Relaxed surfaces of Na2TiCl6 (R-3)

Miller indices refer to the conventional cell with roughly a = 6.9 Å, c = 19.1 Å. A slab's termination, or an adsorbate's site, needn't be the most stable one. Unless it was free, the lattice is the bulk crystal's, which may come from another functional.

A (0001) slab (18 Cl, 6 Na and 3 Ti atoms), relaxed in r2SCAN+rVV10:
27
Lattice="6.7152 0 0 -3.3576 5.8155 0 0 0 28.6854" pbc="T T F"
Cl 0.856 1.727 7.419
Cl -2.29 4.211 7.419
Cl 1.434 5.694 7.419
Na 3.358 1.939 8.593
Ti 0 0 8.771
Na 0 3.877 9.007
Cl 1.914 0.128 10.142
Cl 5.648 1.593 10.142
Cl 2.512 4.094 10.142
Cl 1.122 2.312 12.986
Cl -1.916 3.688 12.986
Cl 0.794 5.631 12.986
Na 0 0 14.022
Ti 0 3.877 14.343
Na 3.358 1.939 14.664
Cl -0.794 2.123 15.7
Cl 1.916 4.066 15.7
Cl -1.122 5.442 15.7
Cl 4.425 0.345 18.544
Cl 1.444 1.811 18.544
Cl 4.204 3.66 18.544
Na 0 3.877 19.679
Ti 3.358 1.939 19.914
Na 0 0 20.092
Cl 2.501 0.212 21.267
Cl 5.281 2.06 21.267
Cl 2.29 3.543 21.267

A (10-17) slab (30 Cl, 10 Na and 5 Ti atoms), relaxed in r2SCAN+rVV10:
45
Lattice="6.7152 0 0 -3.3576 14.6664 0 0 0 27.3619" pbc="T T F"
Cl 2.148 13.695 7.528
Cl 1.866 0.355 7.944
Cl 5.85 2.138 8.652
Na -0.06 12.903 9.003
Ti 3.305 14.652 9.276
Cl 2.276 4.475 9.566
Na 3.324 1.907 9.749
Cl -2.586 12.588 9.945
Cl 5.259 5.834 10.147
Cl 1.422 14.382 10.698
Na -0.02 3.525 10.888
Cl 2.488 7.536 10.895
Cl 1.076 1.023 11.11
Ti 3.341 5.396 11.448
Cl -1.083 9.795 11.817
Cl 4.182 3.29 12.037
Na -0.01 7.231 12.046
Cl 1.916 11.118 12.362
Cl 1.428 4.979 12.756
Cl -0.816 12.874 13.058
Na 3.353 8.851 13.216
Cl 4.419 6.329 13.326
Ti 0 10.761 13.681
Cl 5.653 0.526 14.036
Na 3.362 12.671 14.146
Cl 0.816 8.649 14.304
Cl 1.93 1.877 14.606
Cl -1.916 10.405 15
Cl 5.891 3.566 15.325
Na 0.01 14.291 15.316
Cl 1.083 11.727 15.545
Ti 0.017 1.459 15.914
Cl 2.282 5.833 16.252
Na 3.378 3.331 16.474
Cl -2.488 13.986 16.467
Cl -1.422 7.14 16.664
Cl 4.814 1.022 17.215
Cl 2.586 8.934 17.417
Na 0.034 4.948 17.613
Cl 1.081 2.381 17.796
Ti 3.41 6.87 18.086
Na 0.06 8.62 18.359
Cl 4.223 4.717 18.71
Cl 1.491 6.501 19.418
Cl 4.567 7.828 19.834

A (0001) slab (18 Cl, 6 Na and 3 Ti atoms), relaxed in r2SCAN+rVV10:
27
Lattice="6.6531 0 0 -3.3265 5.7617 0 0 0 28.6702" pbc="T T F"
Cl 0.837 1.729 7.373
Cl -2.248 4.172 7.373
Cl 1.41 5.622 7.373
Na 3.327 1.921 8.53
Ti 0 0 8.732
Na 0 3.841 8.995
Cl 1.905 0.143 10.111
Cl 5.577 1.578 10.111
Cl 2.498 4.04 10.111
Cl 1.119 2.282 12.973
Cl -1.91 3.652 12.973
Cl 0.791 5.59 12.973
Na 0 0 14.013
Ti 0 3.841 14.335
Na 3.327 1.921 14.657
Cl -0.791 2.093 15.697
Cl 1.91 4.03 15.697
Cl -1.119 5.4 15.697
Cl 4.403 0.342 18.559
Cl 1.422 1.777 18.559
Cl 4.155 3.642 18.559
Na 0 3.841 19.675
Ti 3.327 1.921 19.938
Na 0 0 20.14
Cl 2.489 0.191 21.297
Cl 5.243 2.06 21.297
Cl 2.248 3.51 21.297

A (0001) slab (24 Cl, 8 Na and 4 Ti atoms), relaxed in r2SCAN+rVV10 with the first 12 atoms held:
36
Lattice="6.6531 0 0 -3.3265 5.7617 0 0 0 34.2334" pbc="T T F"
Na 0 0 14.022
Ti 0 3.841 14.335
Na 3.327 1.921 14.648
Cl -0.795 2.095 15.697
Cl 1.91 4.025 15.697
Cl -1.114 5.403 15.697
Cl 4.441 0.359 18.536
Cl 1.417 1.736 18.536
Cl 4.122 3.667 18.536
Na 0 3.841 19.586
Ti 3.327 1.921 19.898
Na 0 0 20.211
Cl 0.837 1.729 7.373
Cl -2.248 4.172 7.373
Cl 1.41 5.622 7.373
Na 3.327 1.921 8.53
Ti 0 0 8.732
Na 0 3.841 8.995
Cl 1.905 0.143 10.111
Cl 5.577 1.578 10.111
Cl 2.498 4.04 10.111
Cl 1.119 2.282 12.973
Cl -1.91 3.652 12.973
Cl 0.791 5.59 12.973
Cl 2.536 0.172 21.26
Cl 5.236 2.11 21.26
Cl 2.208 3.48 21.26
Cl 0.829 1.721 24.122
Cl -2.25 4.184 24.122
Cl 1.422 5.619 24.122
Na 3.327 1.921 25.238
Ti 0 0 25.502
Na 0 3.841 25.703
Cl 1.916 0.139 26.86
Cl 5.574 1.59 26.86
Cl 2.489 4.033 26.86
